Relaxed structures: Fm-3m Ag(111) on Pa-3 PdAs2(111)

9 cells of Ag(111) on 1 of PdAs2(111), with [1-10] along [10-1]; the film is strained by −1.9% and −1.9% in the plane and +1.6% along its normal. The learned potential PET-MAD placed the film on the substrate, for up to three pairs of terminations. DFT then relaxed up to 6 Å on each side of the interface, with the rest of the substrate held and the rest of the film rigid, and the same atoms of each slab alone.

The interface (Ag45As32Pd16), relaxed in r2SCAN+rVV10:
93
Lattice="8.4995 0 0 -4.2497 7.3608 0 0 0 38.4" pbc="T T F"
As 5.964 0.062 6.973
As 1.323 2.158 6.984
As 5.46 5.129 6.98
As -0.991 1.809 7.892
As 3.175 5.602 7.898
As -2.186 7.305 7.896
As 4.249 2.454 8.335
Pd 4.352 0.031 9.051
Pd 2.1 3.576 9.052
Pd 6.297 3.754 9.051
Pd -4.25 7.36 9.345
As -0.001 4.907 9.597
As 6.338 0.121 10.517
As 1.186 1.809 10.518
As 5.224 5.425 10.519
As 3.174 0.647 11.242
As 6.354 2.423 11.241
As 3.222 4.289 11.242
As 0 4.907 12.08
Pd 0 2.454 12.605
Pd 4.25 2.454 12.605
Pd -2.125 6.134 12.605
Pd 2.125 6.134 12.605
As 0 0 13.129
As 5.238 0.571 13.936
As 2.125 2.539 13.936
As 5.386 4.251 13.936
As -1.144 3.115 14.731
As 2.132 4.808 14.728
As -0.976 6.795 14.732
As -4.247 7.359 15.556
Pd 0.008 4.911 16.047
Pd 2.14 1.216 16.079
Pd 6.385 1.244 16.073
Pd 4.243 4.902 16.071
As 4.248 2.453 16.654
As 0.973 3.024 17.392
As -2.119 5.022 17.395
As 1.161 6.698 17.386
As 3.146 5.582 18.235
As -0.989 1.848 18.255
As -2.158 7.293 18.27
As 4.245 2.467 19.137
Pd 4.251 0.022 19.457
Pd 2.137 3.702 19.455
Pd 6.378 3.662 19.452
Pd 4.234 7.358 19.503
As 0.007 4.916 19.972
Ag 2.827 1.623 21.604
Ag 5.704 1.618 21.596
Ag 4.26 4.109 21.62
Ag 0.011 1.661 21.725
Ag -2.81 6.535 21.732
Ag 2.82 6.519 21.742
Ag -1.441 4.076 22.066
Ag 1.445 4.067 22.067
Ag 0.008 6.578 22.067
Ag 1.409 0.838 24.14
Ag 7.064 0.837 24.136
Ag 4.237 5.73 24.145
Ag 4.236 0.87 24.224
Ag 2.848 3.27 24.235
Ag 5.623 3.269 24.225
Ag -0.019 3.257 24.309
Ag -1.455 5.758 24.308
Ag 1.424 5.754 24.311
Ag 2.785 0.029 26.603
Ag 5.618 0.029 26.603
Ag 8.451 0.029 26.603
Ag 1.369 2.483 26.603
Ag 4.202 2.483 26.603
Ag 7.035 2.483 26.603
Ag -0.048 4.936 26.603
Ag 2.785 4.936 26.603
Ag 5.618 4.936 26.603
Ag -0.047 1.66 28.989
Ag 2.786 1.66 28.989
Ag 5.619 1.66 28.989
Ag -1.463 4.114 28.989
Ag 1.37 4.114 28.989
Ag 4.203 4.114 28.989
Ag -2.88 6.567 28.989
Ag -0.047 6.567 28.989
Ag 2.786 6.567 28.989
Ag 1.37 0.845 31.39
Ag 4.203 0.845 31.39
Ag 7.036 0.845 31.39
Ag -0.047 3.298 31.39
Ag 2.786 3.298 31.39
Ag 5.62 3.298 31.39
Ag -1.463 5.752 31.39
Ag 1.37 5.752 31.39
Ag 4.203 5.752 31.39

The strained slab of Fm-3m Ag(111) alone (Ag45), relaxed in r2SCAN+rVV10:
45
Lattice="8.4995 0 0 -4.2497 7.3608 0 0 0 23.04" pbc="T T F"
Ag 0.003 1.649 6.732
Ag 2.836 1.649 6.732
Ag 5.67 1.649 6.732
Ag -1.412 4.104 6.735
Ag 1.419 4.103 6.735
Ag 4.254 4.103 6.732
Ag -2.83 6.557 6.732
Ag 0.004 6.555 6.735
Ag 2.837 6.556 6.732
Ag 1.424 0.831 9.138
Ag 4.257 0.83 9.139
Ag 7.09 0.831 9.138
Ag 0.008 3.284 9.141
Ag 2.84 3.285 9.139
Ag 5.674 3.284 9.139
Ag -1.409 5.738 9.141
Ag 1.424 5.738 9.141
Ag 4.257 5.739 9.138
Ag 0.01 0.012 11.522
Ag 2.843 0.012 11.522
Ag 5.676 0.012 11.522
Ag -1.407 2.465 11.522
Ag 1.426 2.465 11.522
Ag 4.26 2.465 11.522
Ag -2.823 4.919 11.522
Ag 0.01 4.919 11.522
Ag 2.843 4.919 11.522
Ag 0.011 1.643 13.908
Ag 2.844 1.643 13.908
Ag 5.677 1.643 13.908
Ag -1.406 4.096 13.908
Ag 1.427 4.096 13.908
Ag 4.261 4.096 13.908
Ag -2.822 6.55 13.908
Ag 0.011 6.55 13.908
Ag 2.844 6.55 13.908
Ag 1.427 0.828 16.308
Ag 4.261 0.828 16.308
Ag 7.094 0.828 16.308
Ag 0.011 3.281 16.308
Ag 2.844 3.281 16.308
Ag 5.677 3.281 16.308
Ag -1.406 5.735 16.308
Ag 1.427 5.735 16.308
Ag 4.261 5.735 16.308

The interface (Ag45As32Pd16), relaxed in r2SCAN+rVV10:
93
Lattice="8.4995 0 0 -4.2497 7.3608 0 0 0 38.4" pbc="T T F"
As 4.25 2.45 6.944
As 2.139 0.982 7.368
As 6.575 1.349 7.366
As 4.037 5.025 7.371
Pd 0.005 0.003 8.381
Pd 4.275 0.147 8.397
Pd 2.243 3.59 8.393
Pd 6.234 3.623 8.391
As -0.001 4.905 8.725
As 6.374 0.096 9.677
As 1.146 1.802 9.678
As 5.235 5.468 9.674
As 3.124 0.646 10.513
As 6.382 2.385 10.512
As 3.246 4.333 10.51
As 0.001 4.908 11.189
Pd 4.251 2.454 11.837
Pd -2.107 6.137 11.85
Pd -0.009 2.468 11.854
Pd 2.119 6.118 11.851
As 0 0 12.371
As 5.238 0.571 13.178
As 2.125 2.539 13.178
As 5.386 4.251 13.178
As -1.136 3.11 13.985
As 2.125 4.822 13.985
As -0.989 6.79 13.985
As 0 0 14.792
Pd 2.118 1.234 15.317
Pd 6.36 1.217 15.317
Pd 0.006 4.913 15.331
Pd 4.257 4.914 15.321
As 4.245 2.458 15.792
As 1.062 3.089 16.67
As -2.099 4.928 16.665
As 1.029 6.741 16.707
As -0.933 1.903 17.377
As 3.068 5.629 17.418
As -2.121 7.221 17.432
As 4.231 2.444 18.214
Pd -0.002 0.017 18.709
Pd 6.37 3.584 18.743
Pd 2.197 3.746 18.785
Pd 4.162 0.05 18.855
As -0.011 4.866 19.5
As 6.42 1.072 19.744
As 1.829 1.432 19.788
As 4.454 4.997 19.789
Ag -1.457 3.305 21.604
Ag 1.379 3.338 21.725
Ag -0.032 0.825 21.773
Ag 4.217 3.295 21.935
Ag -0.015 5.78 21.9
Ag 2.802 5.755 21.886
Ag 2.851 0.834 22.016
Ag -2.817 5.76 22.004
Ag 5.623 0.844 22.112
Ag 1.381 1.666 24.249
Ag -0.024 4.092 24.203
Ag 7.097 1.673 24.284
Ag 2.797 4.101 24.273
Ag 5.67 4.087 24.29
Ag 1.404 6.533 24.322
Ag -1.423 6.556 24.326
Ag 4.225 6.573 24.288
Ag 4.224 1.667 24.353
Ag 1.41 0.009 26.665
Ag 4.243 0.009 26.665
Ag 7.076 0.009 26.665
Ag -0.007 2.462 26.665
Ag 2.827 2.462 26.665
Ag 5.66 2.462 26.665
Ag -1.423 4.916 26.665
Ag 1.41 4.916 26.665
Ag 4.243 4.916 26.665
Ag -0.002 0.825 29.051
Ag 2.831 0.825 29.051
Ag 5.665 0.825 29.051
Ag -1.418 3.279 29.051
Ag 1.415 3.279 29.051
Ag 4.248 3.279 29.051
Ag -2.835 5.732 29.051
Ag -0.002 5.732 29.051
Ag 2.831 5.732 29.051
Ag 1.412 1.644 31.451
Ag 4.246 1.644 31.451
Ag 7.079 1.644 31.451
Ag -0.004 4.098 31.451
Ag 2.829 4.098 31.451
Ag 5.662 4.098 31.451
Ag -1.421 6.552 31.451
Ag 1.412 6.552 31.451
Ag 4.246 6.552 31.451

The interface (Ag45As32Pd16), relaxed in r2SCAN+rVV10:
93
Lattice="8.4995 0 0 -4.2497 7.3608 0 0 0 38.4" pbc="T T F"
As 4.246 7.359 6.871
Pd 2.059 1.185 7.453
Pd 6.438 1.186 7.452
Pd -0.002 4.902 7.496
Pd 4.238 4.981 7.454
As 4.248 2.452 7.728
As 1.042 3.054 8.616
As -2.129 4.93 8.609
As 1.079 6.73 8.613
As -0.935 1.91 9.491
As 3.059 5.601 9.497
As -2.126 7.209 9.493
As 4.249 2.455 10.182
Pd 4.259 0.004 10.827
Pd 2.124 3.673 10.825
Pd 6.366 3.685 10.823
Pd 0 0.001 10.857
As -0.002 4.907 11.356
As 6.375 0.085 12.163
As 1.136 1.797 12.163
As 5.238 5.478 12.163
As 3.113 0.656 12.97
As 6.375 2.368 12.97
As 3.261 4.336 12.97
As 0 4.907 13.777
Pd 0 2.454 14.301
Pd 4.25 2.454 14.301
Pd -2.125 6.134 14.301
Pd 2.125 6.134 14.301
As 8.49 0.004 14.865
As 2.128 2.586 15.601
As 5.396 4.237 15.644
As 5.247 0.573 15.668
As -1.121 3.077 16.446
As 2.128 4.863 16.428
As -0.976 6.769 16.424
As 4.251 7.347 17.31
Pd 2.15 1.246 17.672
Pd 4.268 4.922 17.737
Pd -0.014 4.892 17.771
Pd 6.39 1.223 17.853
As 4.248 2.474 18.301
As 1.013 3.032 18.967
As -2.106 5.013 19.269
As 0.964 6.694 19.343
As -1.425 7.348 19.712
As 3.157 4.054 19.866
As -0.792 1.669 19.974
Ag 6.159 2.943 21.762
Ag 1.852 5.421 21.869
Ag 4.751 0.477 21.963
Ag 0.512 2.968 22.039
Ag -0.967 5.356 21.979
Ag 4.737 5.351 21.955
Ag 7.59 0.389 22.118
Ag 1.875 0.489 22.075
Ag 3.342 2.872 22.124
Ag 0.518 1.279 24.433
Ag 3.353 1.262 24.416
Ag 6.162 1.285 24.366
Ag -0.914 3.732 24.368
Ag 1.916 3.74 24.396
Ag 4.79 3.716 24.385
Ag -2.333 6.166 24.387
Ag 0.51 6.171 24.352
Ag 3.336 6.163 24.391
Ag -0.875 2.077 26.762
Ag 1.958 2.077 26.762
Ag 4.791 2.077 26.762
Ag -2.292 4.531 26.762
Ag 0.541 4.531 26.762
Ag 3.375 4.531 26.762
Ag -3.708 6.984 26.762
Ag -0.875 6.984 26.762
Ag 1.958 6.984 26.762
Ag 1.963 0.44 29.148
Ag 4.796 0.44 29.148
Ag 7.629 0.44 29.148
Ag 0.546 2.894 29.148
Ag 3.379 2.894 29.148
Ag 6.212 2.894 29.148
Ag -0.871 5.347 29.148
Ag 1.963 5.347 29.148
Ag 4.796 5.347 29.148
Ag 0.544 1.259 31.549
Ag 3.377 1.259 31.549
Ag 6.21 1.259 31.549
Ag -0.873 3.713 31.549
Ag 1.96 3.713 31.549
Ag 4.793 3.713 31.549
Ag -2.289 6.166 31.549
Ag 0.544 6.166 31.549
Ag 3.377 6.166 31.549
